Relaxed structures: P4/nmm Ba2OTe(001) on F-43m GaAs(100)

5 cells of Ba2OTe(001) on 8 of GaAs(100), with [2-10] along [001]; the film is strained by +0.2% and +0.2% in the plane and +0.1% along its normal. The learned potential PET-MAD placed the film on the substrate, for up to three pairs of terminations. DFT then relaxed up to 6 Å on each side of the interface, with the rest of the substrate held and the rest of the film rigid, and the same atoms of each slab alone.

The interface (64 As, 40 Ba, 64 Ga, 20 O and 20 Te atoms), relaxed in r2SCAN+rVV10:
208
Lattice="7.9899 7.9899 0 -7.9899 7.9899 0 0 0 53.76" pbc="T T F"
Ga 0.001 -0.001 6.954
As -0.006 2.286 7.049
Ga -3.994 3.994 6.954
Ga 3.996 3.994 6.954
As -0.003 5.703 7.048
As -4.001 6.281 7.049
As 3.989 6.281 7.049
Ga 0.001 7.989 6.954
As -3.998 9.698 7.048
As 3.992 9.698 7.048
As -0.006 10.276 7.049
As -0.003 13.692 7.048
Ga 1.994 1.995 8.556
Ga -2.001 5.99 8.556
Ga 1.993 5.991 8.555
Ga 5.989 5.99 8.556
Ga -2.002 9.986 8.555
Ga 1.994 9.985 8.556
Ga 5.987 9.986 8.555
Ga 1.993 13.981 8.555
As -2 3.992 10.004
As 1.999 3.991 10.002
As -5.995 7.987 10.004
As -1.996 7.986 10.002
As 1.995 7.987 10.004
As 5.994 7.986 10.002
As -2 11.982 10.004
As 1.999 11.981 10.002
Ga 0 0 11.411
Ga -3.995 3.995 11.411
Ga 0 3.995 11.411
Ga 3.995 3.995 11.411
Ga -3.995 7.99 11.411
Ga 0 7.99 11.411
Ga 3.995 7.99 11.411
Ga 0 11.985 11.411
As 0 1.998 12.824
As -3.995 5.992 12.824
As 0 5.992 12.824
As 3.995 5.992 12.824
As -3.995 9.987 12.824
As 0 9.987 12.824
As 3.995 9.987 12.824
As 0 13.982 12.824
Ga -1.998 1.998 14.236
Ga 1.997 1.997 14.236
Ga -5.992 5.992 14.236
Ga -1.998 5.992 14.236
Ga 1.998 5.992 14.236
Ga 5.992 5.992 14.236
Ga -1.997 9.987 14.236
Ga 1.998 9.987 14.236
As -1.998 3.995 15.648
As 1.998 3.995 15.648
As -5.992 7.99 15.648
As -1.998 7.99 15.648
As 1.997 7.99 15.648
As 5.992 7.99 15.648
As -1.998 11.985 15.648
As 1.997 11.985 15.648
Ga 0 0 17.061
Ga -3.995 3.995 17.061
Ga 0 3.995 17.061
Ga 3.995 3.995 17.061
Ga -3.995 7.99 17.061
Ga 0 7.99 17.061
Ga 3.995 7.99 17.061
Ga 0 11.985 17.061
As 0 1.998 18.473
As -3.995 5.992 18.473
As 0 5.992 18.473
As 3.995 5.992 18.473
As -3.995 9.987 18.473
As 0 9.987 18.473
As 3.995 9.987 18.473
As 0 13.982 18.473
Ga -1.998 1.998 19.886
Ga 1.997 1.997 19.886
Ga -5.992 5.992 19.886
Ga -1.998 5.992 19.886
Ga 1.998 5.992 19.886
Ga 5.992 5.992 19.886
Ga -1.997 9.987 19.886
Ga 1.998 9.987 19.886
As -1.998 3.995 21.298
As 1.998 3.995 21.298
As -5.992 7.99 21.298
As -1.998 7.99 21.298
As 1.997 7.99 21.298
As 5.992 7.99 21.298
As -1.998 11.985 21.298
As 1.997 11.985 21.298
Ga 0.001 3.988 22.71
Ga 3.99 4.005 22.712
Ga -3.996 7.997 22.709
Ga 0.005 8.012 22.708
Ga 3.994 7.995 22.706
Ga 0.001 11.979 22.705
Ga 3.99 11.963 22.707
Ga 0.004 15.97 22.712
As -0.036 1.992 24.14
As -4.026 5.985 24.095
As 0.031 6.002 24.097
As 4.004 6.004 24.11
As -3.961 9.993 24.138
As 0.042 9.999 24.125
As 3.952 9.976 24.124
As -0.009 13.969 24.109
Ga -1.999 5.995 25.469
Ga 5.994 5.992 25.537
Ga -5.993 9.985 25.535
Ga 2.035 6.033 25.556
Ga -1.913 10.027 25.567
Ga 1.998 9.987 25.626
Ga 5.902 9.952 25.57
Ga 1.961 13.94 25.554
Ga -0.001 3.954 26.825
Ga -3.998 8.032 26.838
As -2.269 4.032 27.034
As -1.729 7.961 27.032
As 6.146 7.959 27.021
As -2.153 12.017 27.025
As 2.279 4.006 27.06
As -6.278 7.971 27.06
As 1.737 7.982 27.082
As 2.263 11.992 27.083
Ga 3.946 7.621 27.909
Ga 0.054 12.327 27.91
Ba 0.354 5.19 30.213
Ba -4.326 6.686 30.207
Ba 6.958 8.493 30.235
Ba 2.001 9.944 30.202
Ba -2.935 11.379 30.232
Te 3.737 6.787 30.443
Te 0.272 13.097 30.463
Te -2.797 3.509 30.795
Te -1.176 8.366 30.799
Te -5.978 9.94 30.785
O 0.458 5.184 32.626
O -4.429 6.693 32.62
O 2.006 9.937 32.627
O 6.826 8.298 32.677
O -2.809 11.573 32.673
Ba -1.987 5.937 33.544
Ba -0.388 2.759 33.559
Ba 2.791 4.307 33.599
Ba -6.765 7.563 33.597
Ba 1.191 7.559 33.577
Ba -3.585 9.115 33.555
Ba 4.431 9.151 33.555
Ba -0.417 10.709 33.56
Ba 2.828 12.305 33.579
Ba -1.985 13.927 33.574
O -2.785 3.537 34.46
O 3.607 6.733 34.46
O -1.187 8.331 34.46
O -5.981 9.929 34.46
O 0.411 13.125 34.46
Te 0.413 5.136 36.551
Te -4.381 6.734 36.551
Te 6.805 8.332 36.551
Te 2.011 9.929 36.551
Te -2.783 11.527 36.551
Ba -2.784 3.537 36.901
Ba 3.607 6.733 36.901
Ba -1.186 8.331 36.901
Ba -5.98 9.929 36.901
Ba 0.412 13.125 36.901
Ba 0.411 5.136 40.227
Ba -4.383 6.734 40.227
Ba 6.803 8.332 40.227
Ba 2.009 9.93 40.227
Ba -2.785 11.528 40.227
Te -2.784 3.538 40.578
Te 3.607 6.734 40.578
Te -1.187 8.332 40.578
Te -5.98 9.93 40.578
Te 0.412 13.125 40.578
O 0.411 5.136 42.668
O -4.383 6.734 42.668
O 6.803 8.332 42.668
O 2.008 9.929 42.668
O -2.785 11.527 42.668
Ba -0.392 2.735 43.54
Ba 2.8 4.335 43.545
Ba -1.993 5.933 43.545
Ba -6.787 7.531 43.545
Ba 1.206 7.529 43.54
Ba -3.587 9.127 43.54
Ba 4.398 9.129 43.545
Ba -0.395 10.727 43.545
Ba 2.804 12.323 43.54
Ba -1.99 13.921 43.54
O -2.778 3.541 44.442
O 3.614 6.737 44.442
O -1.18 8.335 44.442
O -5.974 9.933 44.442
O 0.418 13.128 44.442
Te 0.421 5.137 46.501
Te -4.373 6.735 46.501
Te 6.813 8.333 46.501
Te 2.019 9.931 46.501
Te -2.775 11.529 46.501
Ba -2.776 3.538 46.822
Ba 3.616 6.734 46.822
Ba -1.177 8.332 46.822
Ba -5.971 9.93 46.822
Ba 0.42 13.126 46.822

The strained slab of P4/nmm Ba2OTe(001) alone (40 Ba, 20 O and 20 Te atoms), relaxed in r2SCAN+rVV10:
80
Lattice="7.9899 7.9899 0 -7.9899 7.9899 0 0 0 30.24" pbc="T T F"
Ba 0.421 5.127 6.861
Ba -4.375 6.729 6.86
Ba 6.811 8.328 6.86
Ba 2.018 9.924 6.861
Ba -2.775 11.521 6.86
Te -2.777 3.533 7.184
Te 3.615 6.729 7.184
Te -1.177 8.326 7.184
Te -5.973 9.923 7.181
Te 0.419 13.12 7.183
O 0.42 5.129 9.243
O -4.375 6.731 9.241
O 6.812 8.329 9.242
O 2.017 9.928 9.243
O -2.779 11.523 9.242
Ba -0.386 2.734 10.142
Ba 2.814 4.33 10.141
Ba -1.98 5.93 10.141
Ba -6.777 7.529 10.14
Ba 1.215 7.526 10.141
Ba -3.582 9.126 10.143
Ba 4.41 9.128 10.142
Ba -0.382 10.72 10.141
Ba 2.81 12.327 10.142
Ba -1.983 13.918 10.142
O -2.784 3.533 11.018
O 3.608 6.729 11.018
O -1.186 8.327 11.018
O -5.98 9.925 11.018
O 0.412 13.121 11.018
Te 0.414 5.132 13.109
Te -4.38 6.73 13.109
Te 6.806 8.328 13.109
Te 2.012 9.925 13.109
Te -2.782 11.523 13.109
Ba -2.783 3.533 13.46
Ba 3.609 6.729 13.46
Ba -1.185 8.327 13.46
Ba -5.979 9.925 13.46
Ba 0.413 13.121 13.46
Ba 0.412 5.132 16.785
Ba -4.382 6.73 16.785
Ba 6.804 8.328 16.785
Ba 2.01 9.926 16.785
Ba -2.784 11.524 16.785
Te -2.783 3.534 17.136
Te 3.609 6.729 17.136
Te -1.185 8.328 17.136
Te -5.979 9.926 17.136
Te 0.413 13.121 17.136
O 0.412 5.132 19.226
O -4.382 6.73 19.226
O 6.804 8.328 19.226
O 2.01 9.925 19.226
O -2.784 11.523 19.226
Ba -0.39 2.731 20.098
Ba 2.802 4.331 20.103
Ba -1.992 5.929 20.103
Ba -6.786 7.527 20.103
Ba 1.208 7.525 20.098
Ba -3.586 9.123 20.098
Ba 4.4 9.125 20.103
Ba -0.394 10.723 20.103
Ba 2.806 12.319 20.098
Ba -1.988 13.917 20.098
O -2.777 3.537 21
O 3.615 6.732 21
O -1.179 8.331 21
O -5.973 9.929 21
O 0.419 13.124 21
Te 0.422 5.133 23.06
Te -4.372 6.731 23.06
Te 6.814 8.329 23.06
Te 2.02 9.927 23.06
Te -2.774 11.525 23.06
Ba -2.774 3.534 23.38
Ba 3.618 6.73 23.38
Ba -1.176 8.328 23.38
Ba -5.97 9.926 23.38
Ba 0.422 13.122 23.38

The interface (64 As, 40 Ba, 64 Ga, 20 O and 20 Te atoms), relaxed in r2SCAN+rVV10:
208
Lattice="7.9899 7.9899 0 -7.9899 7.9899 0 0 0 56" pbc="T T F"
As 0.002 5.972 6.644
As -3.993 9.967 6.644
As 3.997 9.967 6.644
As 0.002 13.962 6.644
Ga -1.498 5.989 8.43
Ga 1.494 5.989 8.436
Ga -5.493 9.984 8.43
Ga -2.501 9.984 8.436
Ga 2.497 9.984 8.43
Ga 5.489 9.984 8.436
Ga -1.498 13.979 8.43
Ga 1.494 13.979 8.436
As -1.999 3.994 9.756
As 1.998 3.991 9.757
As -5.993 7.989 9.756
As -1.997 7.986 9.757
As 1.996 7.989 9.756
As 5.993 7.986 9.757
As -1.998 11.984 9.756
As 1.998 11.981 9.757
Ga 0 0.022 11.189
Ga -3.995 4.017 11.189
Ga -0.001 3.974 11.188
Ga 3.995 4.017 11.189
Ga -3.996 7.969 11.188
Ga 0 8.012 11.189
Ga 3.994 7.969 11.188
Ga -0.001 11.964 11.188
As 0 1.998 12.604
As -3.995 5.992 12.604
As 0 5.992 12.604
As 3.995 5.992 12.604
As -3.995 9.987 12.604
As 0 9.987 12.604
As 3.995 9.987 12.604
As 0 13.982 12.604
Ga -1.998 1.998 14.017
Ga 1.997 1.997 14.017
Ga -5.992 5.992 14.017
Ga -1.998 5.992 14.017
Ga 1.998 5.992 14.017
Ga 5.992 5.992 14.017
Ga -1.997 9.987 14.017
Ga 1.998 9.987 14.017
As -1.998 3.995 15.429
As 1.998 3.995 15.429
As -5.992 7.99 15.429
As -1.998 7.99 15.429
As 1.997 7.99 15.429
As 5.992 7.99 15.429
As -1.998 11.985 15.429
As 1.997 11.985 15.429
Ga 0 0 16.841
Ga -3.995 3.995 16.841
Ga 0 3.995 16.841
Ga 3.995 3.995 16.841
Ga -3.995 7.99 16.841
Ga 0 7.99 16.841
Ga 3.995 7.99 16.841
Ga 0 11.985 16.841
As 0 1.998 18.254
As -3.995 5.992 18.254
As 0 5.992 18.254
As 3.995 5.992 18.254
As -3.995 9.987 18.254
As 0 9.987 18.254
As 3.995 9.987 18.254
As 0 13.982 18.254
Ga -1.998 1.998 19.666
Ga 1.997 1.997 19.666
Ga -5.992 5.992 19.666
Ga -1.998 5.992 19.666
Ga 1.998 5.992 19.666
Ga 5.992 5.992 19.666
Ga -1.997 9.987 19.666
Ga 1.998 9.987 19.666
As -1.998 3.995 21.079
As 1.998 3.995 21.079
As -5.992 7.99 21.079
As -1.998 7.99 21.079
As 1.997 7.99 21.079
As 5.992 7.99 21.079
As -1.998 11.985 21.079
As 1.997 11.985 21.079
Ga 0 0 22.491
Ga -3.995 3.995 22.491
Ga 0 3.995 22.491
Ga 3.995 3.995 22.491
Ga -3.995 7.99 22.491
Ga 0 7.99 22.491
Ga 3.995 7.99 22.491
Ga 0 11.985 22.491
As 0.003 1.981 23.922
As -3.998 5.979 23.927
As -0.001 5.993 23.898
As 3.997 6.005 23.927
As -3.995 9.987 23.898
As -0.006 10.004 23.923
As 3.993 9.987 23.89
As -0.001 13.982 23.888
Ga -1.972 5.97 25.335
Ga 1.971 6.016 25.333
Ga 5.966 9.949 25.32
Ga -5.963 9.958 25.335
Ga -2.029 10.013 25.339
Ga 2.02 10.026 25.324
Ga -1.964 13.981 25.334
Ga 1.962 13.979 25.332
As 1.985 3.993 26.714
As -1.99 7.99 26.722
As -1.981 3.932 26.758
As -5.989 7.951 26.788
As 6.017 7.973 26.809
As 1.975 8.05 26.76
As -2.003 12.019 26.792
As 1.966 12.001 26.812
Ga -3.973 4.491 28.043
Ga 3.943 4.603 28.027
Ga -3.95 7.363 28.028
Ga 3.967 7.492 28.042
Ga 0.04 0.684 28.095
Ga 0.035 3.433 28.072
Ga -0.04 8.557 28.08
Ga -0.044 11.277 28.099
As -3.411 5.876 29.836
As 3.408 6.094 29.824
As 0.674 2.115 29.935
As -0.671 9.861 29.964
Ba 0.028 6.013 32.402
Ba -4.845 7.629 32.458
Ba 6.357 9.164 32.461
Ba 1.678 10.858 32.456
Ba -3.105 12.398 32.46
Te 1.607 2.828 32.892
Te -3.145 4.423 32.921
Te 3.191 7.614 32.924
Te -1.557 9.206 32.884
Te 0.024 14.006 32.852
O 0.022 6.018 34.822
O -4.762 7.628 34.878
O 6.413 9.212 34.888
O 1.622 10.811 34.883
O -3.179 12.392 34.881
Ba -0.777 3.619 35.771
Ba 2.417 5.231 35.774
Ba -2.372 6.798 35.775
Ba 5.613 6.808 35.786
Ba -7.181 8.405 35.79
Ba 0.826 8.412 35.771
Ba -3.974 10.011 35.817
Ba 4.017 10.01 35.807
Ba -0.763 11.616 35.791
Ba 2.421 13.213 35.783
O 1.62 2.819 36.678
O -3.174 4.417 36.678
O 3.218 7.613 36.678
O -1.576 9.211 36.678
O 0.022 14.005 36.678
Te 0.024 6.015 38.768
Te -4.77 7.613 38.768
Te 6.416 9.211 38.768
Te 1.622 10.809 38.768
Te -3.172 12.407 38.768
Ba 1.621 2.819 39.119
Ba -3.173 4.417 39.119
Ba 3.219 7.613 39.119
Ba -1.575 9.211 39.119
Ba 0.023 14.005 39.119
Ba 0.022 6.015 42.444
Ba -4.771 7.613 42.444
Ba 6.414 9.211 42.444
Ba 1.62 10.809 42.444
Ba -3.173 12.407 42.444
Te 1.621 2.819 42.795
Te -3.173 4.417 42.795
Te 3.219 7.613 42.795
Te -1.575 9.211 42.795
Te 0.023 14.005 42.795
O 0.022 6.015 44.885
O -4.772 7.613 44.885
O 6.414 9.211 44.885
O 1.62 10.809 44.885
O -3.174 12.407 44.885
Ba -0.78 3.615 45.758
Ba 2.412 5.214 45.762
Ba -2.382 6.812 45.762
Ba 5.612 6.811 45.758
Ba -7.176 8.41 45.762
Ba 0.818 8.409 45.758
Ba -3.976 10.007 45.758
Ba 4.01 10.008 45.762
Ba -0.784 11.606 45.762
Ba 2.416 13.203 45.758
O 1.627 2.822 46.66
O -3.167 4.42 46.66
O 3.225 7.616 46.66
O -1.569 9.214 46.66
O 0.029 14.008 46.66
Te 0.032 6.017 48.719
Te -4.761 7.615 48.719
Te 6.424 9.213 48.719
Te 1.631 10.811 48.719
Te -3.163 12.409 48.719
Ba 1.63 2.819 49.04
Ba -3.164 4.417 49.04
Ba 3.228 7.613 49.04
Ba -1.566 9.211 49.04
Ba 0.032 14.005 49.04
